Relaxed structures from a DFT study of phenol adsorbed on hydroxylated α-Al2O3(0001), with 15.3 bridging OH per nm²

They can include metastable forms and reference structures, such as a clean host or a free molecule. Learned potentials proposed many of the starting structures, and made any amorphous part.

The free adsorbate (C6H6O), relaxed in r2SCAN+rVV10:
13
C6H6O
O 2.359 -0.797 -0.059
C 1.066 -0.367 -0.024
C 0.106 -1.261 0.441
C -1.223 -0.869 0.494
C -1.606 0.405 0.089
C -0.641 1.29 -0.374
C 0.694 0.911 -0.432
H 2.914 -0.087 -0.395
H 0.417 -2.25 0.754
H -1.967 -1.568 0.857
H -2.645 0.704 0.133
H -0.924 2.286 -0.693
H 1.448 1.604 -0.793

A slab (Al49C6H27O85), relaxed in r2SCAN+rVV10 with the first 35 atoms held:
167
Lattice="12.5758 0 0 -6.2879 10.891 0 0 0 28" pbc="T T F"
Al 0.001 0 5
Al 8.085 1.556 5
Al 3.594 3.112 5
Al -0.897 4.668 5
Al 7.187 6.224 5
Al 2.696 7.78 5
Al -1.796 9.335 5
O 11.002 0.59 5.137
O 1.299 1.069 5.137
O 3.871 1.453 5.137
O 6.511 2.146 5.137
O 9.383 2.625 5.137
O -0.621 3.009 5.137
O 2.019 3.702 5.137
O 4.892 4.181 5.137
O 7.464 4.565 5.137
O -2.472 5.258 5.137
O 0.401 5.737 5.137
O 2.972 6.121 5.137
O 5.612 6.814 5.137
O -4.091 7.293 5.137
O -1.519 7.677 5.137
O 1.121 8.369 5.137
O 3.994 8.848 5.137
O 6.565 9.233 5.137
O -3.37 9.925 5.137
O -0.498 10.404 5.137
O 2.074 10.789 5.137
Al 5.391 1.038 6.002
Al 0.899 2.594 6.002
Al 8.984 4.149 6.002
Al 4.492 5.705 6.002
Al 0.001 7.261 6.002
Al -4.49 8.817 6.002
Al 3.594 10.373 6.002
Al 2.695 0.519 6.28
Al 10.78 2.075 6.281
Al 6.289 3.632 6.282
Al 1.797 5.187 6.281
Al -2.695 6.742 6.281
Al 5.391 8.298 6.281
Al 0.9 9.854 6.28
O 4.276 0.066 7.282
O 6.788 0.559 7.279
O 9.597 0.933 7.279
O -0.217 1.622 7.279
O 2.299 2.115 7.278
O 5.105 2.488 7.282
O 7.867 3.177 7.281
O 10.381 3.671 7.278
O 0.614 4.045 7.278
O 3.378 4.733 7.28
O 5.891 5.226 7.279
O 8.699 5.6 7.279
O -1.114 6.289 7.28
O 1.399 6.782 7.278
O 4.208 7.156 7.279
O 6.97 7.845 7.28
O -3.093 8.34 7.279
O -0.282 8.713 7.278
O 2.479 9.4 7.28
O 4.992 9.894 7.277
O -4.773 10.268 7.279
Al 0.001 -0.001 8.149
Al -1.795 9.334 8.145
Al 8.086 1.555 8.152
Al 3.592 3.112 8.153
Al -0.899 4.667 8.151
Al 7.188 6.223 8.153
Al 2.697 7.777 8.15
Al 5.386 1.039 8.611
Al 0.894 2.597 8.61
Al 8.979 4.15 8.613
Al 4.49 5.704 8.613
Al -0.001 7.26 8.61
Al -4.493 8.818 8.614
Al 3.592 10.373 8.611
O 8.36 0.12 9.463
O 11.184 0.477 9.467
O 1.107 0.965 9.457
O 3.866 1.669 9.475
O 6.693 2.032 9.471
O 9.195 2.519 9.466
O -0.624 3.234 9.463
O 2.205 3.591 9.464
O 4.706 4.072 9.469
O 7.462 4.787 9.467
O -2.291 5.146 9.468
O 0.214 5.632 9.465
O 2.971 6.342 9.464
O 5.795 6.699 9.468
O 8.297 7.186 9.463
O -1.523 7.898 9.456
O 1.308 8.256 9.464
O 3.808 8.743 9.466
O 6.563 9.456 9.46
O -3.182 9.822 9.472
O -0.685 10.3 9.471
Al 2.679 0.52 10.383
Al 10.779 2.073 10.386
Al 6.291 3.629 10.392
Al 1.797 5.183 10.386
Al -2.699 6.738 10.396
Al 5.393 8.297 10.385
Al 0.907 9.851 10.383
Al 12.552 0.019 10.721
Al 8.063 1.577 10.724
Al 3.575 3.13 10.727
Al -0.923 4.689 10.721
Al 7.164 6.243 10.727
Al 2.676 7.797 10.722
Al -1.807 9.336 10.706
O -0.266 8.866 11.548
O 6.936 0.441 11.609
H 4.863 0.608 11.63
O 9.603 1.096 11.567
O -0.426 1.544 11.622
O 2.433 2.003 11.584
H 0.324 2.162 11.635
O 5.114 2.648 11.571
O 7.662 3.096 11.631
O -2.049 3.555 11.606
O 0.618 4.213 11.57
O 3.17 4.649 11.632
O 6.038 5.109 11.612
O 8.701 5.778 11.583
O -1.323 6.208 11.623
O 1.553 6.665 11.614
H -0.577 6.829 11.648
O 4.215 7.322 11.568
O 6.759 7.767 11.623
O -2.951 8.232 11.581
O 2.273 9.319 11.628
O 5.145 9.777 11.614
O -4.768 10.453 11.565
O -2.177 10.875 11.65
H 8.415 3.712 11.658
H 3.925 5.263 11.654
H 7.516 8.376 11.66
H 3.027 9.933 11.654
H 7.327 0.153 12.437
H -1.662 3.276 12.438
H 6.434 4.831 12.441
H 1.963 6.373 12.432
H 5.561 9.482 12.429
H 9.775 1.35 12.473
H 2.624 1.813 12.504
H 5.276 2.903 12.479
H 0.773 4.492 12.473
H 8.856 6.052 12.49
H 4.387 7.586 12.471
H -2.644 7.979 12.457
H -0.071 9.05 12.465
H -4.623 10.707 12.482
H -2.71 10.828 13.131
O -3.306 10.819 13.954
H -1.268 9.206 14.381
C -3.384 9.545 14.417
C -2.238 8.759 14.567
H -5.51 9.631 14.616
C -4.632 9.004 14.717
C -2.353 7.423 14.935
H -1.461 6.813 15.016
C 7.839 7.673 15.096
C -3.605 6.869 15.189
H 6.86 7.254 15.302
H 8.883 5.828 15.474

A slab (Al49C6H27O85), relaxed in r2SCAN+rVV10 with the first 35 atoms held:
167
Lattice="12.5758 0 0 -6.2879 10.891 0 0 0 28" pbc="T T F"
Al 0.001 0 5
Al 8.085 1.556 5
Al 3.594 3.112 5
Al -0.897 4.668 5
Al 7.187 6.224 5
Al 2.696 7.78 5
Al -1.796 9.335 5
O 11.002 0.59 5.137
O 1.299 1.069 5.137
O 3.871 1.453 5.137
O 6.511 2.146 5.137
O 9.383 2.625 5.137
O -0.621 3.009 5.137
O 2.019 3.702 5.137
O 4.892 4.181 5.137
O 7.464 4.565 5.137
O -2.472 5.258 5.137
O 0.401 5.737 5.137
O 2.972 6.121 5.137
O 5.612 6.814 5.137
O -4.091 7.293 5.137
O -1.519 7.677 5.137
O 1.121 8.369 5.137
O 3.994 8.848 5.137
O 6.565 9.233 5.137
O -3.37 9.925 5.137
O -0.498 10.404 5.137
O 2.074 10.789 5.137
Al 5.391 1.038 6.002
Al 0.899 2.594 6.002
Al 8.984 4.149 6.002
Al 4.492 5.705 6.002
Al 0.001 7.261 6.002
Al -4.49 8.817 6.002
Al 3.594 10.373 6.002
Al 2.695 0.518 6.281
Al 10.78 2.075 6.281
Al 6.29 3.631 6.28
Al 1.797 5.187 6.281
Al -2.694 6.743 6.281
Al 5.39 8.299 6.282
Al 0.899 9.854 6.28
O 4.275 0.066 7.28
O 6.789 0.559 7.277
O 9.598 0.932 7.279
O -0.216 1.621 7.28
O 2.297 2.116 7.278
O 5.107 2.49 7.278
O 7.869 3.177 7.28
O 10.382 3.671 7.277
O 0.616 4.045 7.279
O 3.377 4.734 7.281
O 5.89 5.226 7.279
O 8.699 5.6 7.278
O -1.115 6.289 7.279
O 1.4 6.782 7.279
O 4.206 7.155 7.283
O 6.969 7.844 7.281
O -3.093 8.338 7.278
O -0.284 8.712 7.278
O 2.479 9.401 7.28
O 4.992 9.893 7.279
O -4.775 10.268 7.279
Al 3.595 3.11 8.145
Al -0.897 4.667 8.15
Al 0.002 0 8.153
Al 8.087 1.554 8.15
Al 7.188 6.222 8.152
Al 2.694 7.78 8.153
Al -1.797 9.334 8.151
Al 5.389 1.036 8.61
Al 0.897 2.594 8.614
Al 8.981 4.149 8.611
Al 4.488 5.707 8.611
Al -0.004 7.264 8.61
Al -4.495 8.818 8.613
Al 3.592 10.372 8.613
O 8.361 0.119 9.464
O 11.185 0.476 9.468
O 1.111 0.963 9.464
O 3.866 1.675 9.455
O 6.698 2.032 9.464
O 9.198 2.52 9.466
O -0.623 3.233 9.46
O 2.208 3.598 9.472
O 4.705 4.077 9.471
O 7.462 4.788 9.463
O -2.29 5.144 9.467
O 0.209 5.632 9.457
O 2.968 6.337 9.475
O 5.795 6.7 9.471
O 8.297 7.186 9.466
O -1.522 7.901 9.463
O 1.307 8.259 9.464
O 3.807 8.74 9.469
O 6.564 9.455 9.467
O -3.189 9.813 9.468
O -0.684 10.299 9.465
Al 2.691 0.514 10.396
Al 10.783 2.073 10.385
Al 6.297 3.628 10.383
Al 1.78 5.188 10.383
Al -2.695 6.74 10.386
Al 5.393 8.297 10.392
Al 0.899 9.851 10.386
Al 12.554 0.02 10.727
Al 8.065 1.574 10.722
Al 3.583 3.112 10.706
Al -0.922 4.687 10.722
Al 7.165 6.244 10.724
Al 2.676 7.798 10.727
Al -1.821 9.356 10.721
O 5.125 2.642 11.545
O 6.943 0.442 11.615
H 4.814 0.605 11.648
O 9.605 1.098 11.568
O -0.427 1.543 11.624
O 2.441 2.008 11.584
O 7.663 3.096 11.628
O -2.042 3.554 11.614
O 0.622 4.228 11.564
O 3.214 4.654 11.647
O 6.037 5.108 11.609
H 3.966 5.277 11.626
O 8.705 5.764 11.568
O -1.324 6.211 11.622
O 1.534 6.671 11.583
H -0.574 6.83 11.635
O 4.216 7.316 11.571
O 6.764 7.764 11.63
O -2.947 8.223 11.606
O -0.28 8.881 11.571
O 2.272 9.317 11.632
O 5.14 9.776 11.613
O -4.773 10.446 11.583
O -2.221 10.876 11.623
H 0.33 2.153 11.66
H 8.417 3.709 11.653
H 7.517 8.38 11.658
H 3.027 9.931 11.654
H 7.354 0.149 12.432
H -1.63 3.26 12.43
H 6.429 4.819 12.437
H -2.56 7.944 12.438
H 5.537 9.498 12.441
H 9.776 1.361 12.472
H 2.758 1.752 12.456
H 5.318 2.819 12.464
H 0.771 4.471 12.484
H 8.877 6.018 12.473
H 1.72 6.483 12.504
H 4.378 7.57 12.479
H -0.127 9.162 12.473
H -4.615 10.72 12.489
H 2.681 4.614 13.123
O 2.088 4.589 13.948
H 4.193 3.073 14.384
C 2.065 3.314 14.414
C 3.245 2.58 14.567
H -0.065 3.3 14.606
C 0.842 2.715 14.711
C 3.191 1.241 14.934
H 4.109 0.672 15.017
C 0.797 1.381 15.09
C 1.965 0.63 15.185
H -0.162 0.918 15.293
H -4.364 10.477 15.469

A slab (Al49C6H27O85), relaxed in r2SCAN+rVV10 with the first 35 atoms held:
167
Lattice="12.5758 0 0 -6.2879 10.891 0 0 0 28" pbc="T T F"
Al 0.001 0 5
Al 8.085 1.556 5
Al 3.594 3.112 5
Al -0.897 4.668 5
Al 7.187 6.224 5
Al 2.696 7.78 5
Al -1.796 9.335 5
O 11.002 0.59 5.137
O 1.299 1.069 5.137
O 3.871 1.453 5.137
O 6.511 2.146 5.137
O 9.383 2.625 5.137
O -0.621 3.009 5.137
O 2.019 3.702 5.137
O 4.892 4.181 5.137
O 7.464 4.565 5.137
O -2.472 5.258 5.137
O 0.401 5.737 5.137
O 2.972 6.121 5.137
O 5.612 6.814 5.137
O -4.091 7.293 5.137
O -1.519 7.677 5.137
O 1.121 8.369 5.137
O 3.994 8.848 5.137
O 6.565 9.233 5.137
O -3.37 9.925 5.137
O -0.498 10.404 5.137
O 2.074 10.789 5.137
Al 5.391 1.038 6.002
Al 0.899 2.594 6.002
Al 8.984 4.149 6.002
Al 4.492 5.705 6.002
Al 0.001 7.261 6.002
Al -4.49 8.817 6.002
Al 3.594 10.373 6.002
Al 2.695 0.518 6.281
Al 10.78 2.075 6.281
Al 6.29 3.631 6.28
Al 1.796 5.187 6.28
Al -2.694 6.742 6.281
Al 5.391 8.299 6.282
Al 0.899 9.854 6.281
O 4.276 0.066 7.28
O 6.789 0.559 7.278
O 9.598 0.932 7.279
O -0.216 1.621 7.28
O 2.297 2.116 7.278
O 5.108 2.49 7.278
O 7.869 3.177 7.281
O 10.381 3.671 7.277
O 0.615 4.044 7.279
O 3.378 4.733 7.28
O 5.89 5.226 7.28
O 8.698 5.6 7.279
O -1.115 6.289 7.278
O 1.4 6.782 7.279
O 4.207 7.155 7.282
O 6.969 7.844 7.281
O -3.093 8.338 7.278
O -0.283 8.712 7.279
O 2.479 9.4 7.281
O 4.992 9.894 7.279
O -4.775 10.268 7.279
Al 3.595 3.11 8.142
Al -0.898 4.667 8.149
Al 0.002 0 8.152
Al 8.087 1.554 8.152
Al 7.188 6.222 8.152
Al 2.695 7.779 8.152
Al -1.796 9.335 8.151
Al 5.39 1.037 8.611
Al 0.895 2.594 8.614
Al 8.98 4.148 8.612
Al 4.49 5.706 8.611
Al -0.004 7.264 8.61
Al -4.493 8.818 8.612
Al 3.592 10.373 8.613
O 8.362 0.119 9.466
O 11.185 0.476 9.47
O 1.113 0.964 9.465
O 3.866 1.675 9.454
O 6.697 2.033 9.467
O 9.198 2.52 9.469
O -0.625 3.231 9.461
O 2.206 3.599 9.469
O 4.705 4.075 9.47
O 7.461 4.787 9.465
O -2.291 5.146 9.465
O 0.209 5.632 9.456
O 2.971 6.336 9.473
O 5.795 6.7 9.47
O 8.297 7.187 9.466
O -1.521 7.901 9.463
O 1.306 8.257 9.466
O 3.808 8.74 9.468
O 6.565 9.455 9.465
O -3.187 9.814 9.467
O -0.683 10.3 9.465
Al 2.695 0.517 10.396
Al 10.783 2.073 10.396
Al 6.295 3.627 10.393
Al 1.78 5.186 10.384
Al -2.694 6.741 10.386
Al 5.394 8.296 10.388
Al 0.899 9.852 10.389
Al 12.554 0.02 10.724
Al 8.066 1.575 10.723
Al 3.581 3.118 10.699
Al -0.926 4.685 10.718
Al 7.166 6.242 10.726
Al 2.676 7.799 10.723
Al -1.82 9.356 10.721
O 6.94 0.443 11.612
O 9.604 1.098 11.574
O -0.424 1.538 11.627
O 2.443 2.011 11.586
O 5.115 2.651 11.556
O 7.664 3.096 11.63
O -2.042 3.555 11.615
O 0.62 4.223 11.56
O 6.036 5.11 11.61
H 3.953 5.281 11.625
O 8.707 5.764 11.566
O -1.323 6.21 11.622
O 1.536 6.668 11.585
H -0.57 6.824 11.642
O 4.214 7.316 11.572
O 6.764 7.763 11.63
O -2.946 8.223 11.607
O -0.28 8.881 11.572
O 2.272 9.316 11.632
O 5.142 9.774 11.611
O -4.77 10.437 11.573
O -2.223 10.874 11.625
H 4.811 0.605 11.653
H 0.324 2.157 11.666
H 8.418 3.71 11.654
O 3.205 4.653 11.655
H 7.518 8.377 11.653
H 3.024 9.933 11.657
H 7.339 0.161 12.439
H 6.41 4.822 12.445
H -2.554 7.938 12.436
H 5.541 9.492 12.437
H 9.775 1.376 12.474
H 2.774 1.825 12.469
H 5.289 2.806 12.484
H -1.653 3.306 12.459
H 0.705 4.49 12.479
H 8.883 6.007 12.474
H 1.825 6.408 12.461
H 4.382 7.584 12.475
H -0.127 9.168 12.472
H -4.591 10.705 12.473
H 3.218 4.041 13.196
O 3.1 3.476 14.015
C 1.832 3.683 14.452
H 1.989 5.822 14.457
H 1.415 1.591 14.62
C 1.322 4.977 14.601
C 1.011 2.59 14.728
C -0.01 5.17 14.949
H -0.4 6.177 15.033
C -0.314 2.792 15.09
C -0.838 4.078 15.185
H -0.947 1.933 15.281
H -1.877 4.229 15.452

A slab (Al49C6H27O85), relaxed in r2SCAN+rVV10 with the first 35 atoms held:
167
Lattice="12.5758 0 0 -6.2879 10.891 0 0 0 28" pbc="T T F"
Al 0.001 0 5
Al 8.085 1.556 5
Al 3.594 3.112 5
Al -0.897 4.668 5
Al 7.187 6.224 5
Al 2.696 7.78 5
Al -1.796 9.335 5
O 11.002 0.59 5.137
O 1.299 1.069 5.137
O 3.871 1.453 5.137
O 6.511 2.146 5.137
O 9.383 2.625 5.137
O -0.621 3.009 5.137
O 2.019 3.702 5.137
O 4.892 4.181 5.137
O 7.464 4.565 5.137
O -2.472 5.258 5.137
O 0.401 5.737 5.137
O 2.972 6.121 5.137
O 5.612 6.814 5.137
O -4.091 7.293 5.137
O -1.519 7.677 5.137
O 1.121 8.369 5.137
O 3.994 8.848 5.137
O 6.565 9.233 5.137
O -3.37 9.925 5.137
O -0.498 10.404 5.137
O 2.074 10.789 5.137
Al 5.391 1.038 6.002
Al 0.899 2.594 6.002
Al 8.984 4.149 6.002
Al 4.492 5.705 6.002
Al 0.001 7.261 6.002
Al -4.49 8.817 6.002
Al 3.594 10.373 6.002
Al 2.695 0.518 6.281
Al 10.78 2.074 6.281
Al 6.29 3.631 6.28
Al 1.796 5.188 6.281
Al -2.694 6.743 6.281
Al 5.39 8.299 6.282
Al 0.899 9.854 6.28
O 4.275 0.066 7.281
O 6.789 0.559 7.277
O 9.599 0.933 7.278
O -0.215 1.621 7.282
O 2.298 2.116 7.28
O 5.107 2.49 7.279
O 7.869 3.176 7.28
O 10.383 3.67 7.277
O 0.616 4.044 7.28
O 3.377 4.732 7.281
O 5.89 5.226 7.279
O 8.699 5.6 7.278
O -1.115 6.289 7.278
O 1.399 6.782 7.277
O 4.207 7.155 7.28
O 6.969 7.844 7.281
O -3.093 8.339 7.278
O -0.285 8.713 7.277
O 2.48 9.401 7.278
O 4.993 9.894 7.279
O -4.775 10.268 7.28
Al 3.595 3.111 8.145
Al -0.897 4.667 8.15
Al 8.088 1.553 8.15
Al 7.188 6.222 8.151
Al 2.694 7.78 8.151
Al -1.796 9.334 8.151
Al -6.287 10.889 8.154
Al 5.39 1.036 8.609
Al 0.896 2.594 8.614
Al 8.983 4.148 8.61
Al 4.488 5.709 8.61
Al -0.003 7.263 8.609
Al -4.495 8.818 8.613
Al 3.593 10.371 8.613
O 8.361 0.12 9.461
O 11.188 0.477 9.468
O 1.114 0.965 9.469
O 3.869 1.676 9.461
O 6.697 2.033 9.464
O 9.198 2.519 9.466
O -0.621 3.232 9.466
O 2.204 3.592 9.478
O 4.707 4.077 9.469
O 7.464 4.788 9.461
O -2.289 5.144 9.465
O 0.209 5.629 9.457
O 2.965 6.336 9.465
O 5.797 6.698 9.471
O 8.299 7.187 9.465
O -1.521 7.901 9.461
O 1.306 8.26 9.458
O 3.807 8.739 9.463
O 6.563 9.455 9.467
O -3.187 9.813 9.468
O -0.684 10.299 9.465
Al 2.694 0.516 10.39
Al 10.782 2.072 10.39
Al 6.299 3.628 10.378
Al 1.78 5.19 10.383
Al -2.692 6.74 10.385
Al 5.39 8.296 10.397
Al 0.901 9.85 10.386
Al 12.553 0.018 10.729
Al 8.066 1.571 10.722
Al 3.585 3.116 10.707
Al -0.921 4.685 10.721
Al 7.168 6.247 10.722
Al 2.674 7.799 10.723
Al -1.819 9.355 10.722
O 6.939 0.443 11.609
H 4.826 0.597 11.646
O 9.606 1.098 11.566
O -0.423 1.541 11.63
O 2.456 2.012 11.616
O 5.124 2.652 11.559
O 7.669 3.096 11.624
O -2.045 3.555 11.61
H 8.431 3.7 11.643
O 0.622 4.23 11.585
O 3.212 4.66 11.625
O 6.059 5.102 11.623
H 3.95 5.299 11.584
O 8.709 5.766 11.566
O -1.321 6.212 11.62
O 1.529 6.673 11.57
H -0.569 6.829 11.628
O 4.215 7.316 11.553
O 6.764 7.763 11.631
O -2.944 8.223 11.608
O -0.278 8.88 11.567
O 2.269 9.318 11.624
O 5.132 9.779 11.604
O -4.767 10.441 11.571
O -2.219 10.879 11.625
H 0.327 2.158 11.663
H 7.514 8.381 11.657
H 3.026 9.927 11.655
H 7.332 0.156 12.437
H 2.841 1.717 12.445
H -1.659 3.277 12.443
H 6.516 4.779 12.404
H -2.549 7.939 12.436
H 9.778 1.338 12.476
H 5.311 2.871 12.471
H 0.724 4.518 12.497
H 8.88 6.023 12.471
H 1.708 6.478 12.493
H 4.353 7.498 12.485
H -0.108 9.136 12.474
H 5.469 9.497 12.458
H -4.604 10.686 12.481
H 2.705 4.725 13.133
H 4.777 5.563 13.698
O 2.203 4.962 13.976
C 4.248 6.14 14.449
C 2.89 5.898 14.677
H 5.953 7.325 14.956
C 4.903 7.14 15.157
C 2.21 6.645 15.64
H 1.159 6.444 15.812
C 4.226 7.892 16.111
C 2.881 7.631 16.349
H 4.74 8.668 16.664
H 2.343 8.207 17.093
